Relaxed structures from a DFT study of Al(N(CH3)2)Cp adsorbed on Al/Ni-terminated NiAl(110)

They can include metastable forms and reference structures, such as a clean host or a free molecule. Learned potentials proposed many of the starting structures, and made any amorphous part.

A slab (Al33C7H11NNi32), relaxed in rev-vdW-DF2 with the first 32 atoms held:
84
Lattice="9.9787 0 0 -3.3262 9.408 0 0 0 25" pbc="T T F"
Ni 0 0 6
Al 2.495 0 6
Ni 4.989 0 6
Al 7.484 0 6
Al -0.832 2.352 6
Ni 1.663 2.352 6
Al 4.158 2.352 6
Ni 6.652 2.352 6
Ni -1.663 4.704 6
Al 0.832 4.704 6
Ni 3.326 4.704 6
Al 5.821 4.704 6
Al -2.495 7.056 6
Ni 0 7.056 6
Al 2.495 7.056 6
Ni 4.989 7.056 6
Al 0.832 1.176 8.037
Ni 3.326 1.176 8.037
Al 5.821 1.176 8.037
Ni 8.316 1.176 8.037
Ni 0 3.528 8.037
Al 2.495 3.528 8.037
Ni 4.989 3.528 8.037
Al 7.484 3.528 8.037
Al -0.832 5.88 8.037
Ni 1.663 5.88 8.037
Al 4.158 5.88 8.037
Ni 6.653 5.88 8.037
Ni -1.663 8.232 8.037
Al 0.832 8.232 8.037
Ni 3.326 8.232 8.037
Al 5.821 8.232 8.037
Ni 1.667 2.343 10.023
Ni 6.647 2.368 10.023
Al 9.142 2.355 10.026
Ni 3.337 4.705 10.024
Al 2.488 7.059 10.027
Ni 4.999 7.059 10.046
Al 7.478 7.06 10.044
Ni 1.648 9.407 10.023
Ni 6.653 9.398 10.048
Al 7.468 0.011 10.052
Al 4.156 2.354 10.064
Ni -1.646 4.744 10.083
Al 0.843 4.696 10.059
Al 5.828 4.714 10.076
Ni -0.036 7.026 10.089
Al -0.837 9.399 10.072
Ni 0.005 3.471 11.945
Ni 1.714 5.892 11.946
Ni 3.324 1.184 11.991
Ni 8.31 1.216 11.954
Ni 4.982 3.526 11.993
Ni 6.678 5.962 12.035
Ni -1.728 8.193 12.032
Ni 3.285 8.222 11.955
Al 0.839 1.164 12.148
Al 5.814 1.178 12.149
Al 7.464 3.549 12.117
Al 4.172 5.876 12.147
Al 0.803 8.242 12.121
Al 5.748 8.282 12.143
Al 2.49 3.53 12.161
Al -0.719 5.79 12.394
Al -2.415 7.105 14.09
N -0.901 5.921 14.451
H 7.832 4.215 14.74
H 0.459 7.538 14.749
H 8 0.344 14.812
H 1.179 5.917 14.935
H -0.404 3.909 14.973
C -1.211 4.647 15.13
C 0.271 6.519 15.122
H 4.271 7.132 15.223
C 5.402 9.052 15.218
C 5.19 7.678 15.431
H 0.559 0.927 15.476
C -3.246 9.361 15.568
C 6.396 7.102 15.918
C -2.608 8.178 16.008
H -1.333 4.81 16.217
H 0.105 6.576 16.212
H 6.5 6.108 16.352
H -1.632 8.116 16.488

A slab (Al33C7H11NNi32), relaxed in rev-vdW-DF2 with the first 32 atoms held:
84
Lattice="9.9787 0 0 -3.3262 9.408 0 0 0 25" pbc="T T F"
Ni 0 0 6
Al 2.495 0 6
Ni 4.989 0 6
Al 7.484 0 6
Al -0.832 2.352 6
Ni 1.663 2.352 6
Al 4.158 2.352 6
Ni 6.652 2.352 6
Ni -1.663 4.704 6
Al 0.832 4.704 6
Ni 3.326 4.704 6
Al 5.821 4.704 6
Al -2.495 7.056 6
Ni 0 7.056 6
Al 2.495 7.056 6
Ni 4.989 7.056 6
Al 0.832 1.176 8.037
Ni 3.326 1.176 8.037
Al 5.821 1.176 8.037
Ni 8.316 1.176 8.037
Ni 0 3.528 8.037
Al 2.495 3.528 8.037
Ni 4.989 3.528 8.037
Al 7.484 3.528 8.037
Al -0.832 5.88 8.037
Ni 1.663 5.88 8.037
Al 4.158 5.88 8.037
Ni 6.653 5.88 8.037
Ni -1.663 8.232 8.037
Al 0.832 8.232 8.037
Ni 3.326 8.232 8.037
Al 5.821 8.232 8.037
Ni 4.984 0.016 10.022
Al 7.478 0.004 10.025
Ni 1.673 2.353 10.025
Al 0.825 4.707 10.027
Ni 3.335 4.707 10.046
Al 5.814 4.708 10.044
Ni 4.989 7.046 10.048
Ni -0.015 7.055 10.023
Ni -3.323 9.399 10.023
Al 2.493 0.002 10.064
Al -0.82 2.344 10.059
Al 4.165 2.363 10.076
Ni 6.669 2.393 10.084
Ni 8.279 4.675 10.089
Al 7.478 7.047 10.072
Al 2.478 7.067 10.052
Ni 8.32 1.12 11.945
Ni 0.05 3.54 11.946
Ni 3.318 1.175 11.993
Ni 5.014 3.611 12.036
Ni 6.586 5.84 12.032
Ni 1.621 5.871 11.954
Ni -1.666 8.24 11.991
Ni 3.32 8.273 11.954
Al 5.801 1.197 12.117
Al 2.509 3.525 12.148
Al -0.86 5.891 12.121
Al 4.084 5.931 12.143
Al 0.824 8.235 12.148
Al 5.828 8.22 12.147
Al 0.827 1.179 12.161
Al 7.597 3.439 12.394
Al 5.895 4.746 14.09
N 7.415 3.569 14.451
H 6.174 1.86 14.74
H -1.21 5.191 14.749
H 2.951 7.334 14.815
H -0.485 3.573 14.941
H 7.918 1.557 14.965
C 7.11 2.293 15.128
C -1.396 4.172 15.124
C 3.701 6.658 15.22
H 2.62 4.709 15.262
H 5.479 7.989 15.441
C 3.526 5.281 15.453
C 5.027 7.004 15.55
C 4.752 4.742 15.932
C 5.701 5.843 15.996
H 6.992 2.452 16.215
H 8.413 4.231 16.214
H 4.887 3.757 16.377
H 6.683 5.812 16.465

A slab (Al33C7H11NNi32), relaxed in rev-vdW-DF2 with the first 32 atoms held:
84
Lattice="9.9787 0 0 -3.3262 9.408 0 0 0 25" pbc="T T F"
Ni 0 0 6
Al 2.495 0 6
Ni 4.989 0 6
Al 7.484 0 6
Al -0.832 2.352 6
Ni 1.663 2.352 6
Al 4.158 2.352 6
Ni 6.652 2.352 6
Ni -1.663 4.704 6
Al 0.832 4.704 6
Ni 3.326 4.704 6
Al 5.821 4.704 6
Al -2.495 7.056 6
Ni 0 7.056 6
Al 2.495 7.056 6
Ni 4.989 7.056 6
Al 0.832 1.176 8.037
Ni 3.326 1.176 8.037
Al 5.821 1.176 8.037
Ni 8.316 1.176 8.037
Ni 0 3.528 8.037
Al 2.495 3.528 8.037
Ni 4.989 3.528 8.037
Al 7.484 3.528 8.037
Al -0.832 5.88 8.037
Ni 1.663 5.88 8.037
Al 4.158 5.88 8.037
Ni 6.653 5.88 8.037
Ni -1.663 8.232 8.037
Al 0.832 8.232 8.037
Ni 3.326 8.232 8.037
Al 5.821 8.232 8.037
Ni 9.971 0.001 10.023
Al 4.163 2.345 10.029
Ni 6.656 2.339 10.024
Ni 1.661 2.361 10.026
Ni -1.646 4.703 10.023
Ni 3.327 4.711 10.044
Al -2.489 7.052 10.027
Al 2.501 7.05 10.043
Ni 4.981 7.054 10.048
Al 2.485 0.007 10.059
Al -0.829 2.352 10.063
Al 0.84 4.713 10.076
Al 5.837 4.693 10.052
Ni 0.032 7.084 10.081
Ni 1.649 9.362 10.091
Al 4.153 9.402 10.069
Ni 3.321 1.222 11.949
Ni -1.716 8.218 11.946
Ni 8.324 1.178 11.989
Ni 0 3.519 11.993
Ni 4.994 3.487 11.957
Ni 1.732 5.933 12.031
Ni 6.691 5.889 11.955
Ni 3.317 8.164 12.025
Al 5.84 1.153 12.123
Al 2.487 3.54 12.15
Al 4.227 5.83 12.139
Al -0.807 5.868 12.114
Al 5.808 8.237 12.148
Al 0.835 1.172 12.162
Al 7.488 3.523 12.152
Al 0.71 8.299 12.4
Al 2.566 7.197 14.086
N 0.908 8.161 14.458
H -0.207 6.367 14.737
H 5.225 0.618 14.761
H 6.218 5.703 14.799
H 3.453 0.68 14.943
H -1.139 7.867 15
C 4.35 0.062 15.131
H 4.017 4.208 15.117
C -0.152 7.39 15.14
C 5.269 6.048 15.208
C 4.114 5.263 15.366
C 4.975 7.369 15.606
H 5.652 8.221 15.558
C 3.068 6.091 15.87
C 3.627 7.423 16.028
H 0.057 7.325 16.223
H 1.135 9.336 16.222
H 2.124 5.743 16.291
H 3.146 8.261 16.53

A slab (Al33C7H11NNi32), relaxed in rev-vdW-DF2 with the first 32 atoms held:
84
Lattice="9.9787 0 0 -3.3262 9.408 0 0 0 25" pbc="T T F"
Ni 0 0 6
Al 2.495 0 6
Ni 4.989 0 6
Al 7.484 0 6
Al -0.832 2.352 6
Ni 1.663 2.352 6
Al 4.158 2.352 6
Ni 6.652 2.352 6
Ni -1.663 4.704 6
Al 0.832 4.704 6
Ni 3.326 4.704 6
Al 5.821 4.704 6
Al -2.495 7.056 6
Ni 0 7.056 6
Al 2.495 7.056 6
Ni 4.989 7.056 6
Al 0.832 1.176 8.037
Ni 3.326 1.176 8.037
Al 5.821 1.176 8.037
Ni 8.316 1.176 8.037
Ni 0 3.528 8.037
Al 2.495 3.528 8.037
Ni 4.989 3.528 8.037
Al 7.484 3.528 8.037
Al -0.832 5.88 8.037
Ni 1.663 5.88 8.037
Al 4.158 5.88 8.037
Ni 6.653 5.88 8.037
Ni -1.663 8.232 8.037
Al 0.832 8.232 8.037
Ni 3.326 8.232 8.037
Al 5.821 8.232 8.037
Ni 0.01 0 10.024
Ni 1.673 2.355 10.048
Al 4.152 2.357 10.044
Al 9.142 2.356 10.026
Ni 3.326 4.694 10.046
Ni 8.299 4.704 10.023
Ni 4.992 7.046 10.024
Ni -0.004 7.071 10.023
Al 2.49 7.062 10.026
Al 2.501 0.009 10.073
Ni 5.005 0.044 10.089
Ni 6.62 2.323 10.084
Al 0.816 4.716 10.052
Al 5.814 4.694 10.075
Al 7.482 7.058 10.064
Al 4.169 9.4 10.059
Ni 8.371 1.191 11.945
Ni 3.332 8.18 11.945
Ni 3.343 1.253 12.035
Ni -0.04 3.52 11.954
Ni 4.921 3.478 12.034
Ni 1.658 5.923 11.954
Ni 6.651 5.888 11.993
Ni -1.671 8.232 11.991
Al 0.845 1.173 12.149
Al 7.458 3.54 12.117
Al 2.422 3.58 12.143
Al -0.837 5.886 12.149
Al 4.166 5.868 12.146
Al 0.812 8.256 12.121
Al 5.817 8.236 12.161
Al 5.943 1.099 12.394
Al 4.151 2.279 14.091
N 5.76 1.227 14.451
H 6.973 2.956 14.74
H 1.34 8.829 14.75
H 0.719 4.163 14.818
H 3.107 8.667 14.932
H 7.825 1.406 14.972
C 6.867 1.932 15.13
C 2.246 9.333 15.121
C 1.619 3.704 15.222
H 3.066 5.4 15.219
C 2.85 4.354 15.431
H 0.998 1.577 15.488
C 1.763 2.348 15.575
C 3.789 3.404 15.916
C 3.091 2.131 16.013
H 5.467 0.064 16.212
H 6.673 1.994 16.216
H 4.766 3.63 16.342
H 3.468 1.232 16.498

A slab (Al33C7H11NNi32), relaxed in rev-vdW-DF2 with the first 32 atoms held:
84
Lattice="9.9787 0 0 -3.3262 9.408 0 0 0 25" pbc="T T F"
Ni 0 0 6
Al 2.495 0 6
Ni 4.989 0 6
Al 7.484 0 6
Al -0.832 2.352 6
Ni 1.663 2.352 6
Al 4.158 2.352 6
Ni 6.652 2.352 6
Ni -1.663 4.704 6
Al 0.832 4.704 6
Ni 3.326 4.704 6
Al 5.821 4.704 6
Al -2.495 7.056 6
Ni 0 7.056 6
Al 2.495 7.056 6
Ni 4.989 7.056 6
Al 0.832 1.176 8.037
Ni 3.326 1.176 8.037
Al 5.821 1.176 8.037
Ni 8.316 1.176 8.037
Ni 0 3.528 8.037
Al 2.495 3.528 8.037
Ni 4.989 3.528 8.037
Al 7.484 3.528 8.037
Al -0.832 5.88 8.037
Ni 1.663 5.88 8.037
Al 4.158 5.88 8.037
Ni 6.653 5.88 8.037
Ni -1.663 8.232 8.037
Al 0.832 8.232 8.037
Ni 3.326 8.232 8.037
Al 5.821 8.232 8.037
Ni 0.007 0.003 10.044
Al 2.487 0.004 10.043
Al 7.476 0.002 10.03
Ni 1.665 2.343 10.048
Ni 6.64 2.351 10.024
Ni -1.669 4.72 10.023
Al 0.826 4.708 10.027
Ni 3.33 4.697 10.023
Ni 5 7.058 10.027
Al 4.155 2.346 10.068
Al 9.132 2.363 10.052
Al 5.82 4.707 10.063
Al 2.505 7.049 10.059
Al -2.488 7.067 10.077
Ni 0.016 7.095 10.081
Ni 1.625 9.379 10.091
Ni 1.669 5.825 11.947
Ni 3.372 8.242 11.949
Ni 3.267 1.146 12.023
Ni 8.277 1.167 11.957
Ni 4.989 3.537 11.989
Ni -0.004 3.567 11.955
Ni 6.645 5.877 11.994
Ni -1.635 8.316 12.033
Al 0.762 1.224 12.14
Al 5.794 1.186 12.122
Al 2.504 3.517 12.148
Al -0.85 5.9 12.114
Al 7.478 3.53 12.152
Al 4.154 5.882 12.162
Al 5.836 8.229 12.151
Al 0.936 8.14 12.4
Al 2.612 0.125 14.085
N 0.742 8.284 14.458
H -0.586 6.641 14.739
H 5.504 0.424 14.759
H -0.02 3.071 14.797
H 2.818 8.178 14.944
H 1.138 6.254 14.999
H 9.306 0.495 15.143
C 0.363 7.03 15.14
C 1.94 8.824 15.131
C 0.631 2.3 15.207
C 0.289 0.948 15.38
H 2.547 3.403 15.528
C 1.977 2.477 15.59
C 1.429 0.251 15.879
C 2.492 1.233 16.017
H 0.233 7.205 16.224
H 1.775 8.887 16.222
H -1.901 8.659 16.314
H 3.45 1.071 16.509
